Relaxed structures from a DFT study of Ge on Rh's site at the 1/2⟨110⟩ 60° dislocation in Rh (Fm-3m)

They can include metastable forms and reference structures, such as a clean host or a free molecule. Learned potentials proposed many of the starting structures, and made any amorphous part.

The defect in the dipole's cell (GeRh629), relaxed in PBEsol with the first 420 atoms held:
630
Lattice="40.6923 0 -0.6684 1.2043 26.2167 0.6924 0 0 8.0214" pbc="T T T"
Rh 39.639 9.877 -0.299
Rh 25.884 3.016 -0.175
Rh 21.156 3.115 -0.21
Rh 22.783 5.244 -0.15
Rh 38.204 7.618 -0.202
Rh 35.098 9.699 -0.171
Rh 36.579 11.949 -0.233
Rh 33.828 0.95 -0.06
Rh 30.61 3.037 -0.112
Rh 35.337 3.162 -0.056
Rh 27.461 5.187 -0.125
Rh 32.133 5.243 -0.098
Rh 36.815 5.379 -0.078
Rh 24.398 7.395 -0.107
Rh 29.011 7.377 -0.102
Rh 19.806 7.525 -0.113
Rh 33.62 7.463 -0.122
Rh 38.6 1.124 0.007
Rh 40.088 3.338 0.003
Rh 2.021 7.829 0.24
Rh 0.868 5.543 0.703
Rh 36.815 22.917 0.705
Rh 38.303 25.131 0.701
Rh 2.701 1.299 0.774
Rh 40.088 20.876 0.786
Rh 41.566 23.092 0.764
Rh 7.524 1.367 0.937
Rh 4.237 3.482 0.891
Rh 40.325 14.306 0.942
Rh 38.699 18.637 0.91
Rh 17.13 1.117 1.041
Rh 12.33 1.321 1.006
Rh 9.119 3.534 1.036
Rh 40.47 7.722 1.049
Rh 38.845 12.043 1.031
Rh 37.264 16.377 1.008
Rh 23.523 3.05 1.142
Rh 18.78 3.206 1.115
Rh 13.991 3.427 1.091
Rh 5.761 5.64 1.101
Rh 37.373 9.78 1.11
Rh 35.793 14.118 1.095
Rh 31.446 0.884 1.229
Rh 28.246 3.013 1.191
Rh 25.124 5.201 1.198
Rh 29.797 5.202 1.227
Rh 20.435 5.313 1.179
Rh 34.471 5.305 1.249
Rh 15.682 5.508 1.171
Rh 10.679 5.668 1.161
Rh 22.096 7.448 1.227
Rh 26.704 7.371 1.234
Rh 31.317 7.41 1.23
Rh 35.918 7.533 1.186
Rh 17.535 7.624 1.223
Rh 13.092 7.872 1.235
Rh 32.817 9.634 1.207
Rh 34.31 11.87 1.167
Rh 36.211 1.033 1.312
Rh 32.972 3.09 1.255
Rh 37.709 3.246 1.306
Rh 39.172 5.462 1.281
Rh 8.712 7.89 1.279
Rh 14.644 9.988 1.295
Rh 10.167 10.113 1.344
Rh 16.198 12.118 1.341
Rh 4.257 7.856 1.431
Rh 5.706 10.07 1.444
Rh 7.198 12.293 1.428
Rh 11.697 12.292 1.371
Rh 13.247 14.443 1.402
Rh 8.709 14.504 1.432
Rh 2.382 25.305 1.436
Rh 2.685 12.212 1.54
Rh 4.172 14.444 1.496
Rh 1.112 16.556 1.548
Rh 5.676 16.668 1.478
Rh 10.244 16.691 1.451
Rh 2.59 18.792 1.498
Rh 7.199 18.879 1.478
Rh 11.812 18.861 1.483
Rh 4.077 21.012 1.474
Rh 13.427 21.012 1.526
Rh 8.749 21.069 1.501
Rh 5.6 23.218 1.488
Rh 7.151 25.407 1.544
Rh 1.209 9.975 1.613
Rh 15.054 23.141 1.586
Rh 10.326 23.24 1.551
Rh 11.919 25.398 1.622
Rh 16.687 25.248 1.658
Rh 35.906 25.035 1.999
Rh 0.304 1.219 2.051
Rh 1.797 3.434 2.077
Rh 37.731 20.793 2.1
Rh 39.194 23.009 2.075
Rh 40.692 25.222 2.07
Rh 5.11 1.342 2.204
Rh 40.986 18.722 2.196
Rh 9.931 1.367 2.315
Rh 6.673 3.512 2.323
Rh 3.327 5.594 2.303
Rh 41.111 12.137 2.288
Rh 39.531 16.474 2.272
Rh 36.434 18.532 2.334
Rh 14.732 1.227 2.363
Rh 16.392 3.313 2.441
Rh 11.568 3.517 2.406
Rh 39.639 9.877 2.374
Rh 36.579 11.949 2.441
Rh 38.059 14.212 2.351
Rh 25.884 3.016 2.499
Rh 21.156 3.115 2.464
Rh 22.783 5.244 2.524
Rh 27.461 5.187 2.549
Rh 18.073 5.403 2.511
Rh 13.223 5.612 2.504
Rh 8.193 5.663 2.482
Rh 38.204 7.618 2.472
Rh 35.098 9.699 2.502
Rh 33.828 0.95 2.613
Rh 30.61 3.037 2.562
Rh 35.337 3.162 2.617
Rh 32.133 5.243 2.576
Rh 36.815 5.379 2.596
Rh 24.398 7.395 2.567
Rh 29.011 7.377 2.572
Rh 19.806 7.525 2.561
Rh 33.62 7.463 2.552
Rh 15.296 7.746 2.563
Rh 10.905 7.923 2.589
Rh 16.886 9.868 2.619
Rh 38.6 1.124 2.681
Rh 40.088 3.338 2.677
Rh 6.492 7.859 2.666
Rh 7.936 10.096 2.723
Rh 12.404 10.082 2.652
Rh 13.949 12.223 2.691
Rh 9.446 12.31 2.731
Rh 4.946 12.263 2.812
Rh 6.442 14.485 2.795
Rh 10.978 14.492 2.751
Rh 3.393 16.621 2.843
Rh 7.96 16.694 2.798
Rh 12.528 16.655 2.783
Rh 4.893 18.845 2.82
Rh 14.114 18.809 2.823
Rh 9.506 18.885 2.816
Rh 1.739 20.95 2.801
Rh 6.413 21.054 2.822
Rh 3.238 23.165 2.794
Rh 4.764 25.371 2.82
Rh 2.021 7.829 2.913
Rh 3.464 10.04 2.855
Rh 1.901 14.385 2.884
Rh 11.086 21.055 2.852
Rh 7.963 23.243 2.859
Rh 12.687 23.206 2.908
Rh 9.538 25.418 2.928
Rh 14.3 25.339 2.979
Rh 2.701 1.299 3.447
Rh 0.868 5.543 3.376
Rh 36.815 22.917 3.379
Rh 41.566 23.092 3.438
Rh 38.303 25.131 3.375
Rh 40.088 20.876 3.459
Rh 7.524 1.367 3.611
Rh 4.237 3.482 3.565
Rh 40.325 14.306 3.616
Rh 38.699 18.637 3.584
Rh 17.13 1.117 3.714
Rh 12.33 1.321 3.679
Rh 9.119 3.534 3.71
Rh 40.47 7.722 3.722
Rh 38.845 12.043 3.705
Rh 37.264 16.377 3.682
Rh 23.523 3.05 3.816
Rh 18.78 3.206 3.788
Rh 13.991 3.427 3.765
Rh 15.682 5.508 3.845
Rh 5.761 5.64 3.775
Rh 10.679 5.668 3.835
Rh 37.373 9.78 3.784
Rh 34.31 11.87 3.84
Rh 35.793 14.118 3.769
Rh 31.446 0.884 3.903
Rh 28.247 3.013 3.864
Rh 32.972 3.09 3.929
Rh 25.124 5.201 3.871
Rh 29.797 5.202 3.901
Rh 20.435 5.313 3.852
Rh 34.471 5.305 3.923
Rh 22.096 7.448 3.901
Rh 26.704 7.371 3.908
Rh 31.317 7.41 3.904
Rh 35.918 7.533 3.86
Rh 17.535 7.624 3.897
Rh 13.092 7.872 3.909
Rh 32.817 9.634 3.881
Rh 36.211 1.033 3.985
Rh 37.709 3.246 3.98
Rh 39.172 5.462 3.955
Rh 8.712 7.89 3.953
Rh 14.644 9.988 3.969
Rh 10.167 10.113 4.018
Rh 16.198 12.118 4.015
Rh 11.697 12.292 4.044
Rh 4.257 7.856 4.105
Rh 5.706 10.07 4.117
Rh 7.198 12.293 4.102
Rh 13.247 14.443 4.076
Rh 8.709 14.504 4.106
Rh 10.244 16.691 4.125
Rh 4.077 21.012 4.148
Rh 2.382 25.305 4.11
Rh 2.685 12.212 4.213
Rh 4.172 14.444 4.17
Rh 1.112 16.556 4.222
Rh 5.676 16.668 4.152
Rh 2.59 18.792 4.172
Rh 7.199 18.879 4.152
Rh 11.812 18.861 4.156
Rh 13.427 21.012 4.2
Rh 8.749 21.069 4.175
Rh 5.6 23.218 4.161
Rh 10.326 23.24 4.225
Rh 7.151 25.407 4.217
Rh 1.209 9.975 4.286
Rh 15.054 23.141 4.26
Rh 16.687 25.248 4.332
Rh 11.919 25.398 4.295
Rh 0.304 1.219 4.725
Rh 39.194 23.009 4.749
Rh 35.906 25.035 4.672
Rh 40.692 25.222 4.744
Rh 1.797 3.434 4.751
Rh 37.731 20.793 4.774
Rh 5.11 1.342 4.877
Rh 39.531 16.474 4.946
Rh 40.986 18.722 4.87
Rh 14.732 1.227 5.036
Rh 9.931 1.367 4.989
Rh 6.672 3.512 4.996
Rh 3.327 5.594 4.977
Rh 39.639 9.877 5.048
Rh 41.111 12.137 4.962
Rh 38.059 14.212 5.025
Rh 36.434 18.532 5.008
Rh 21.156 3.115 5.138
Rh 16.392 3.313 5.115
Rh 11.568 3.517 5.079
Rh 38.204 7.618 5.146
Rh 36.579 11.949 5.114
Rh 25.884 3.016 5.173
Rh 30.61 3.037 5.236
Rh 22.783 5.244 5.198
Rh 27.461 5.187 5.223
Rh 32.133 5.243 5.25
Rh 18.073 5.403 5.184
Rh 13.223 5.612 5.177
Rh 8.193 5.663 5.156
Rh 24.398 7.395 5.241
Rh 29.011 7.377 5.246
Rh 19.806 7.525 5.234
Rh 33.62 7.463 5.226
Rh 15.296 7.746 5.237
Rh 35.098 9.699 5.176
Rh 33.828 0.95 5.287
Rh 35.337 3.162 5.291
Rh 40.088 3.338 5.35
Rh 36.815 5.379 5.27
Rh 6.492 7.859 5.34
Rh 10.905 7.923 5.263
Rh 16.886 9.868 5.293
Rh 12.404 10.082 5.325
Rh 38.6 1.124 5.354
Rh 7.936 10.096 5.397
Rh 13.949 12.223 5.365
Rh 9.446 12.31 5.404
Rh 10.978 14.492 5.425
Rh 3.464 10.04 5.529
Rh 4.946 12.263 5.486
Rh 6.442 14.485 5.469
Rh 3.393 16.621 5.517
Rh 7.96 16.694 5.472
Rh 12.528 16.655 5.456
Rh 4.893 18.845 5.494
Rh 14.114 18.809 5.497
Rh 9.506 18.885 5.49
Rh 1.739 20.95 5.475
Rh 6.413 21.054 5.496
Rh 11.086 21.055 5.526
Rh 3.238 23.165 5.468
Rh 7.963 23.243 5.533
Rh 4.764 25.371 5.494
Rh 2.021 7.829 5.587
Rh 1.901 14.385 5.557
Rh 12.687 23.206 5.582
Rh 9.538 25.418 5.602
Rh 14.3 25.339 5.653
Rh 0.868 5.543 6.05
Rh 38.303 25.131 6.049
Rh 2.701 1.299 6.121
Rh 40.088 20.876 6.133
Rh 36.815 22.917 6.052
Rh 41.566 23.092 6.112
Rh 4.237 3.482 6.239
Rh 7.524 1.367 6.284
Rh 40.325 14.306 6.29
Rh 38.699 18.637 6.258
Rh 17.13 1.117 6.388
Rh 12.33 1.321 6.353
Rh 13.991 3.427 6.438
Rh 9.119 3.534 6.383
Rh 5.761 5.64 6.449
Rh 40.47 7.722 6.396
Rh 38.845 12.043 6.378
Rh 35.793 14.118 6.442
Rh 37.264 16.377 6.356
Rh 23.523 3.05 6.489
Rh 28.247 3.013 6.538
Rh 18.78 3.206 6.462
Rh 25.124 5.201 6.545
Rh 20.435 5.313 6.526
Rh 15.682 5.508 6.518
Rh 10.679 5.668 6.509
Rh 35.918 7.533 6.533
Rh 37.373 9.78 6.457
Rh 34.31 11.87 6.514
Rh 31.446 0.884 6.576
Rh 32.972 3.09 6.603
Rh 29.797 5.202 6.575
Rh 34.471 5.305 6.596
Rh 39.172 5.462 6.629
Rh 22.096 7.448 6.574
Rh 26.704 7.371 6.581
Rh 31.317 7.41 6.577
Rh 17.535 7.624 6.571
Rh 8.712 7.89 6.627
Rh 13.092 7.872 6.583
Rh 32.817 9.634 6.554
Rh 14.644 9.988 6.643
Rh 36.211 1.033 6.659
Rh 37.709 3.246 6.654
Rh 10.167 10.113 6.691
Rh 16.198 12.118 6.689
Rh 11.697 12.292 6.718
Rh 4.257 7.856 6.778
Rh 5.706 10.071 6.791
Rh 7.198 12.293 6.775
Rh 4.172 14.444 6.843
Rh 13.247 14.443 6.75
Rh 8.709 14.504 6.78
Rh 5.676 16.668 6.826
Rh 10.244 16.691 6.799
Rh 2.59 18.792 6.846
Rh 7.199 18.879 6.826
Rh 11.812 18.861 6.83
Rh 4.077 21.012 6.821
Rh 8.749 21.069 6.848
Rh 5.6 23.218 6.835
Rh 2.382 25.305 6.784
Rh 2.685 12.212 6.887
Rh 1.112 16.556 6.895
Rh 13.427 21.012 6.874
Rh 15.054 23.141 6.934
Rh 10.326 23.24 6.898
Rh 7.151 25.407 6.891
Rh 1.209 9.975 6.96
Rh 16.687 25.248 7.006
Rh 11.919 25.398 6.969
Rh 35.906 25.035 7.346
Rh 0.304 1.219 7.398
Rh 1.797 3.434 7.424
Rh 37.731 20.793 7.447
Rh 39.194 23.009 7.422
Rh 40.692 25.222 7.417
Rh 40.986 18.722 7.544
Rh 5.11 1.342 7.551
Rh 41.111 12.137 7.635
Rh 39.531 16.474 7.62
Rh 14.732 1.227 7.71
Rh 9.931 1.367 7.662
Rh 6.672 3.512 7.67
Rh 3.327 5.594 7.651
Rh 38.059 14.212 7.698
Rh 36.434 18.532 7.681
Rh 16.392 3.313 7.788
Rh 11.568 3.517 7.753
Rh 8.193 5.663 7.829
Rh 18.073 5.403 7.858
Rh 13.223 5.612 7.851
Rh 15.296 7.746 7.911
Rh 10.905 7.924 7.936
Rh 6.492 7.859 8.014
Rh 16.886 9.868 7.967
Rh 12.404 10.082 7.999
Rh 13.949 12.223 8.038
Rh 7.936 10.096 8.07
Rh 9.446 12.31 8.078
Rh 6.442 14.485 8.143
Rh 10.978 14.492 8.1
Rh 7.96 16.694 8.146
Rh 12.528 16.655 8.131
Rh 1.739 20.95 8.149
Rh 3.238 23.165 8.142
Rh 3.464 10.04 8.202
Rh 4.946 12.263 8.16
Rh 1.901 14.385 8.232
Rh 3.393 16.621 8.191
Rh 4.893 18.845 8.168
Rh 14.114 18.809 8.171
Rh 9.506 18.885 8.164
Rh 6.413 21.054 8.171
Rh 11.086 21.055 8.2
Rh 7.963 23.243 8.207
Rh 4.764 25.371 8.168
Rh 12.687 23.206 8.256
Rh 14.3 25.339 8.327
Rh 9.538 25.418 8.276
Rh 19.523 1.011 -0.281
Rh 29.059 0.848 -0.165
Rh 24.29 0.857 -0.241
Rh 33.527 14.042 -0.164
Rh 25.966 9.561 -0.077
Rh 30.535 9.586 -0.103
Rh 21.404 9.665 -0.067
Rh 27.504 11.741 -0.06
Rh 32.039 11.811 -0.12
Rh 29.013 13.96 -0.053
Rh 22.963 11.806 -0.026
Rh 24.516 13.957 0.005
Rh 26.038 16.138 0.024
Rh 23.173 18.39 0.142
Rh 27.467 18.379 0.09
Rh 25.537 20.578 0.244
Rh 30.451 20.616 0.285
Rh 27.094 22.723 0.348
Rh 22.217 22.833 0.29
Rh 23.879 24.932 0.378
Rh 28.687 24.889 0.446
Rh 31.974 22.773 0.495
Rh 33.509 24.956 0.605
Rh 35.341 20.711 0.678
Rh 26.671 0.837 1.126
Rh 21.911 0.915 1.076
Rh 34.184 18.427 1.14
Rh 31.266 13.992 1.236
Rh 32.745 16.214 1.194
Rh 23.682 9.597 1.266
Rh 28.251 9.56 1.252
Rh 19.139 9.758 1.275
Rh 25.232 11.753 1.296
Rh 29.77 11.769 1.253
Rh 20.7 11.895 1.321
Rh 26.769 13.929 1.316
Rh 28.271 16.16 1.323
Rh 22.263 14.031 1.357
Rh 17.767 14.257 1.384
Rh 23.812 16.165 1.402
Rh 19.332 16.39 1.43
Rh 14.809 16.591 1.443
Rh 29.717 18.393 1.379
Rh 25.31 18.309 1.51
Rh 20.93 18.515 1.485
Rh 16.416 18.732 1.491
Rh 18.133 20.854 1.542
Rh 22.961 20.648 1.56
Rh 28.011 20.593 1.583
Rh 19.814 22.946 1.612
Rh 24.635 22.733 1.656
Rh 29.535 22.743 1.738
Rh 26.278 24.886 1.743
Rh 21.475 25.033 1.691
Rh 32.881 20.659 1.76
Rh 31.099 24.912 1.853
Rh 34.411 22.82 1.976
Rh 24.29 0.857 2.433
Rh 19.522 1.011 2.393
Rh 35.001 16.28 2.438
Rh 29.058 0.847 2.509
Rh 33.526 14.042 2.51
Rh 25.967 9.559 2.597
Rh 30.535 9.587 2.571
Rh 21.405 9.665 2.607
Rh 22.963 11.808 2.647
Rh 27.501 11.752 2.615
Rh 32.039 11.811 2.553
Rh 29.016 13.961 2.619
Rh 30.504 16.181 2.605
Rh 31.937 18.398 2.624
Rh 18.446 12.003 2.667
Rh 24.516 13.951 2.678
Rh 20.016 14.141 2.71
Rh 15.512 14.362 2.73
Rh 26.057 16.109 2.702
Rh 21.571 16.272 2.758
Rh 17.078 16.502 2.776
Rh 23.122 18.389 2.82
Rh 27.511 18.354 2.77
Rh 18.7 18.635 2.83
Rh 25.512 20.578 2.913
Rh 20.52 20.752 2.883
Rh 15.773 20.943 2.872
Rh 17.428 23.051 2.937
Rh 30.441 20.614 2.958
Rh 27.083 22.716 3.025
Rh 22.211 22.835 2.964
Rh 19.078 25.142 3.011
Rh 23.881 24.927 3.052
Rh 28.683 24.886 3.12
Rh 31.971 22.77 3.169
Rh 33.507 24.955 3.279
Rh 35.343 20.711 3.351
Rh 21.911 0.917 3.749
Rh 26.671 0.836 3.799
Rh 34.184 18.427 3.81
Rh 23.682 9.597 3.94
Rh 28.251 9.561 3.923
Rh 19.138 9.758 3.949
Rh 29.77 11.769 3.927
Rh 31.266 13.991 3.911
Rh 32.745 16.214 3.867
Rh 25.233 11.752 3.971
Rh 20.699 11.895 3.993
Rh 26.769 13.925 3.988
Rh 22.263 14.03 4.034
Rh 28.277 16.156 4
Rh 17.767 14.257 4.058
Rh 23.812 16.161 4.07
Rh 19.332 16.391 4.108
Rh 14.809 16.591 4.116
Rh 25.322 18.28 4.08
Rh 29.713 18.395 4.068
Rh 20.937 18.519 4.174
Rh 16.415 18.732 4.162
Rh 22.946 20.648 4.219
Rh 18.134 20.854 4.215
Rh 28.005 20.588 4.252
Rh 24.633 22.729 4.333
Rh 19.815 22.947 4.286
Rh 32.887 20.662 4.435
Rh 29.529 22.739 4.411
Rh 26.276 24.882 4.417
Rh 21.476 25.033 4.364
Rh 31.096 24.91 4.526
Rh 34.414 22.821 4.65
Rh 24.29 0.856 5.106
Rh 19.523 1.01 5.067
Rh 35.001 16.281 5.111
Rh 29.055 0.846 5.182
Rh 30.535 9.586 5.244
Rh 32.039 11.81 5.227
Rh 33.527 14.042 5.183
Rh 25.966 9.561 5.272
Rh 21.404 9.665 5.281
Rh 27.503 11.742 5.292
Rh 22.963 11.806 5.319
Rh 18.447 12.005 5.341
Rh 29.014 13.959 5.295
Rh 30.503 16.183 5.28
Rh 31.949 18.397 5.297
Rh 24.515 13.953 5.352
Rh 20.016 14.144 5.382
Rh 15.512 14.362 5.404
Rh 26.048 16.122 5.371
Rh 21.581 16.278 5.433
Rh 17.078 16.502 5.45
Rh 23.2 18.399 5.504
Rh 27.455 18.378 5.474
Rh 18.688 18.635 5.505
Rh 15.774 20.942 5.546
Rh 25.485 20.531 5.583
Rh 30.449 20.613 5.631
Rh 20.516 20.752 5.558
Rh 22.217 22.836 5.637
Rh 17.428 23.051 5.61
Rh 27.072 22.709 5.7
Rh 23.879 24.932 5.727
Rh 19.079 25.141 5.685
Rh 31.974 22.772 5.842
Rh 28.68 24.883 5.794
Rh 35.343 20.711 6.025
Rh 33.509 24.956 5.952
Rh 21.911 0.916 6.422
Rh 26.67 0.836 6.473
Rh 32.745 16.214 6.542
Rh 34.187 18.426 6.486
Rh 23.682 9.598 6.614
Rh 28.252 9.556 6.598
Rh 19.139 9.759 6.622
Rh 25.232 11.76 6.645
Rh 29.77 11.768 6.601
Rh 31.266 13.991 6.585
Rh 20.702 11.901 6.668
Rh 26.766 13.935 6.665
Rh 22.259 14.021 6.706
Rh 17.768 14.258 6.732
Rh 23.812 16.141 6.743
Rh 28.269 16.156 6.672
Rh 29.704 18.398 6.734
Rh 19.339 16.395 6.779
Rh 14.808 16.591 6.79
Ge 25.311 18.352 6.836
Rh 20.953 18.519 6.835
Rh 16.411 18.732 6.837
Rh 28.032 20.606 6.93
Rh 22.94 20.652 6.906
Rh 18.133 20.855 6.89
Rh 24.641 22.724 7.004
Rh 19.814 22.947 6.96
Rh 21.476 25.032 7.039
Rh 32.887 20.662 7.108
Rh 29.543 22.747 7.086
Rh 26.275 24.885 7.091
Rh 31.101 24.914 7.2
Rh 34.414 22.822 7.324
Rh 35.001 16.281 7.786
Rh 18.447 12.004 8.014
Rh 30.501 16.184 7.952
Rh 31.95 18.396 7.964
Rh 20.016 14.143 8.058
Rh 15.512 14.362 8.078
Rh 21.579 16.273 8.103
Rh 17.079 16.501 8.122
Rh 18.689 18.635 8.172
Rh 20.518 20.751 8.232
Rh 15.773 20.942 8.22
Rh 17.428 23.051 8.285
Rh 19.078 25.142 8.359
